Relaxed structures from a DFT study of these cases:
- bis(tert-butylimido)bis(dimethylamido)molybdenum adsorbed on a full inhibitor layer of butanal (bound by butanal → C4H7O* + ½ H2; 5.9 per nm²) on bare Mo(110)
- the reaction Mo(NtBu)2(NMe2)2 → Mo(NtBu)2(NMe2)* + NMe2* (Mo(NtBu)2(NMe2)2 = bis(tert-butylimido)bis(dimethylamido)molybdenum) at a full inhibitor layer of butanal (bound by butanal → C4H7O* + ½ H2; 5.9 per nm²) on bare Mo(110)
- the reaction Mo(NtBu)2(NMe2)2 → Mo(NtBu)(NMe2)2* + NtBu* (Mo(NtBu)2(NMe2)2 = bis(tert-butylimido)bis(dimethylamido)molybdenum) at a full inhibitor layer of butanal (bound by butanal → C4H7O* + ½ H2; 5.9 per nm²) on bare Mo(110)
- the reaction [C4H7O]* + Mo(NtBu)2(NMe2)2 → NMe2* + [C4H7O]Mo(NtBu)2(NMe2)* (Mo(NtBu)2(NMe2)2 = bis(tert-butylimido)bis(dimethylamido)molybdenum) at a full inhibitor layer of butanal (bound by butanal → C4H7O* + ½ H2; 5.9 per nm²) on bare Mo(110)
- bis(tert-butylimido)bis(dimethylamido)molybdenum adsorbed on a full inhibitor layer of butanal (bound by butanal → C4H7O* + ½ H2; 5.9 per nm²), less one molecule per cell, on bare Mo(110)
- the reaction Mo(NtBu)2(NMe2)2 → Mo(NtBu)2(NMe2)* + NMe2* (Mo(NtBu)2(NMe2)2 = bis(tert-butylimido)bis(dimethylamido)molybdenum) at a full inhibitor layer of butanal (bound by butanal → C4H7O* + ½ H2; 5.9 per nm²), less one molecule per cell, on bare Mo(110)
- the reaction [C4H7O]* + Mo(NtBu)2(NMe2)2 → NMe2* + [C4H7O]Mo(NtBu)2(NMe2)* (Mo(NtBu)2(NMe2)2 = bis(tert-butylimido)bis(dimethylamido)molybdenum) at a full inhibitor layer of butanal (bound by butanal → C4H7O* + ½ H2; 5.9 per nm²), less one molecule per cell, on bare Mo(110)
- the reaction Mo(NtBu)2(NMe2)2 → Mo(NtBu)(NMe2)2* + NtBu* (Mo(NtBu)2(NMe2)2 = bis(tert-butylimido)bis(dimethylamido)molybdenum) at a full inhibitor layer of butanal (bound by butanal → C4H7O* + ½ H2; 5.9 per nm²), less one molecule per cell, on bare Mo(110)

They can include metastable forms and reference structures, such as a clean host or a free molecule. Learned potentials proposed many of the starting structures, and made any amorphous part.

A slab (C44H86Mo89N4O8), relaxed in r2SCAN+rVV10 with the first 44 atoms held:
231
Lattice="12.9631 0 0 -6.1003 11.8623 0 0 0 32.5" pbc="T T F"
Mo 6.482 0 6
Mo 9.15 0.539 6
Mo 11.819 1.078 6
Mo 1.525 1.618 6
Mo 4.194 2.157 6
Mo 6.863 2.696 6
Mo 9.532 3.235 6
Mo -0.762 3.774 6
Mo 1.906 4.314 6
Mo 4.575 4.853 6
Mo 7.244 5.392 6
Mo -3.05 5.931 6
Mo -0.381 6.47 6
Mo 2.288 7.01 6
Mo 4.957 7.549 6
Mo 7.625 8.088 6
Mo -2.669 8.627 6
Mo 0 9.166 6
Mo 2.669 9.706 6
Mo 5.338 10.245 6
Mo -4.957 10.784 6
Mo -2.288 11.323 6
Mo 0 0 8.223
Mo 2.669 0.539 8.223
Mo 5.338 1.078 8.223
Mo 8.007 1.618 8.223
Mo 10.676 2.157 8.223
Mo 0.381 2.696 8.223
Mo 3.05 3.235 8.223
Mo 5.719 3.774 8.223
Mo 8.388 4.314 8.223
Mo -1.906 4.853 8.223
Mo 0.763 5.392 8.223
Mo 3.431 5.931 8.223
Mo 6.1 6.47 8.223
Mo 8.769 7.01 8.223
Mo -1.525 7.549 8.223
Mo 1.144 8.088 8.223
Mo 3.813 8.627 8.223
Mo 6.482 9.166 8.223
Mo -3.813 9.706 8.223
Mo -1.144 10.245 8.223
Mo 1.525 10.784 8.223
Mo 4.194 11.323 8.223
Mo 1.518 1.586 10.442
Mo 4.177 2.171 10.427
Mo 9.543 3.226 10.375
Mo 9.897 5.912 10.412
Mo 2.293 7.022 10.442
Mo -2.647 8.616 10.445
Mo 0.005 9.189 10.405
Mo -4.96 10.765 10.423
Mo 6.473 0 10.455
Mo 9.129 0.52 10.492
Mo 11.821 1.062 10.466
Mo 6.873 2.693 10.496
Mo -0.75 3.768 10.466
Mo 1.896 4.308 10.479
Mo 4.6 4.854 10.492
Mo 7.249 5.39 10.492
Mo -0.374 6.462 10.475
Mo 4.963 7.557 10.489
Mo 7.643 8.096 10.459
Mo 2.677 9.725 10.472
Mo 5.327 10.237 10.458
Mo -2.306 11.322 10.456
Mo 10.634 2.152 12.519
Mo -1.512 7.54 12.509
Mo -0.025 0.077 12.63
Mo 2.675 0.526 12.569
Mo 7.962 1.76 12.616
Mo 2.952 3.161 12.575
Mo -1.92 4.765 12.611
Mo 3.422 5.927 12.607
Mo 8.818 6.994 12.631
Mo 1.147 8.041 12.613
Mo 6.545 9.109 12.648
Mo -1.15 10.206 12.581
Mo 5.276 1.104 12.662
Mo 5.577 3.825 12.707
Mo 8.524 4.314 12.669
Mo 0.764 5.444 12.696
Mo 6.259 6.543 12.688
Mo 3.795 8.557 12.68
Mo -3.821 9.635 12.693
Mo 1.519 10.732 12.679
Mo 0.407 2.674 12.764
Mo 4.237 11.364 12.76
O 7.044 0.482 14.041
O 3.906 4.269 14.07
O -0.423 4.38 14.15
O 10.44 0.975 14.295
O 6.305 5.124 14.264
O 3.646 7.202 14.31
O 2.98 10.575 14.304
O -3.862 8.315 14.36
C 11.627 0.308 14.545
H -0.716 10.534 14.496
C -1.228 11.573 14.509
C -0.128 1.146 14.646
C 7.623 4.786 14.609
C 1.212 7 14.629
C 2.425 7.796 14.577
C 7.93 9.007 14.623
C 5.855 0.73 14.709
H -0.503 2.185 14.745
H 6.815 2.888 14.671
C 7.819 3.337 14.686
C 6.673 8.255 14.741
H 1.466 5.932 14.816
H 6.902 7.2 14.938
H -3.352 11.487 14.876
H 2.512 8.609 15.293
H -4.882 9.809 15.348
H 5.441 11.398 15.309
C 3.853 4.318 15.437
H -2.543 5.088 15.414
H 8.05 5.434 15.377
H 0.078 8.62 15.427
H 4.781 9.161 15.353
C -2.408 11.599 15.443
H 2.106 3.238 15.518
C -0.566 4.476 15.509
H -0.781 7.104 15.47
H 5.915 1.375 15.582
C 0.204 7.554 15.631
C 2.915 10.87 15.621
H 8.665 1.67 15.728
H 1.658 1.345 15.836
C 8.608 2.753 15.845
H 9.643 3.1 15.837
C 5.699 8.78 15.801
H 3.649 0.72 15.927
C 0.7 0.83 15.885
H 4.682 4.863 15.87
H 0.892 10.447 15.938
H -5.168 11.624 15.901
H -2.384 9.506 16.007
C 2.854 3.759 16.115
H 0.335 4.241 16.065
C -1.714 4.833 16.077
H 3.852 11.19 16.059
H 4.779 6.918 16.348
H 6.164 9.637 16.309
C 1.831 10.749 16.391
C -2.352 10.488 16.487
C 5.329 7.723 16.833
C 0.659 7.363 17.077
H -1.431 10.561 17.074
C -0.02 1.194 17.183
H -0.276 2.258 17.206
H 6.898 2.723 17.192
C 7.936 3.077 17.183
H 1.633 7.833 17.238
H -3.197 10.56 17.174
H 12.006 0.637 17.282
H 0.761 6.302 17.318
H 6.218 7.296 17.305
H 7.91 4.152 17.379
H 9.258 6.209 17.426
C -1.94 4.953 17.549
C 2.671 3.8 17.595
H -2.206 7.117 17.565
H 4.697 8.143 17.621
H 1.684 4.229 17.818
H -0.048 7.806 17.784
H 10.459 4.082 17.906
C -2.722 6.218 17.906
C 1.813 11.039 17.858
H 9.636 0.493 18.004
H 8.454 2.595 18.017
H 2.61 2.774 17.978
H 3.735 5.632 18.049
H 1.08 11.835 18.049
H 0.592 0.97 18.062
H -0.982 4.932 18.079
H 4.73 4.18 18.181
H 3.901 10.66 18.33
C 3.73 4.584 18.357
H 7.79 8.387 18.397
H 7.196 10.062 18.43
H 1.421 10.161 18.388
C 3.149 11.443 18.465
H 3.696 0.652 18.556
H 5.425 0.952 18.832
C 7.837 9.335 18.936
H -4.101 9.702 18.906
H -2.874 6.297 18.984
C 4.427 1.037 19.27
H 4.218 2.092 19.448
H 3.537 4.55 19.431
H 0.412 3.204 19.548
H 3.046 11.627 19.536
H 11.51 1.726 19.565
H -2.116 10.214 19.618
H 5.815 7.747 19.964
H 5.29 9.44 19.986
H -0.411 10.53 19.982
C 7.402 9.166 20.394
C -1.433 10.643 20.353
C 5.941 8.708 20.468
C 4.343 0.258 20.587
C 11.773 1.398 20.581
C 0.69 2.886 20.563
H 8.203 7.164 20.626
H 11.465 0.359 20.697
H 1.773 2.949 20.661
N 0.233 1.535 20.81
H -3.614 8.46 21.027
N 3.01 0.401 21.107
C 8.306 8.146 21.094
N 7.515 10.439 21.057
H 6.351 0.779 21.226
H 11.191 2.011 21.285
H 0.235 3.601 21.264
H -1.531 10.083 21.285
H 5.63 8.601 21.508
Mo 1.345 0.102 21.584
C 5.328 0.85 21.602
H 5.097 1.901 21.786
H 8.037 8.061 22.148
H 5.265 0.311 22.549
N 1.295 0.101 23.551
H 2.874 1.468 23.737
H 6.636 10.534 23.724
C 2.207 0.879 24.364
C -5.679 11.137 24.357
H 2.819 0.225 25.003
H 1.659 1.566 25.025
H -5.095 10.464 25.003
H 6.652 11.752 25.014
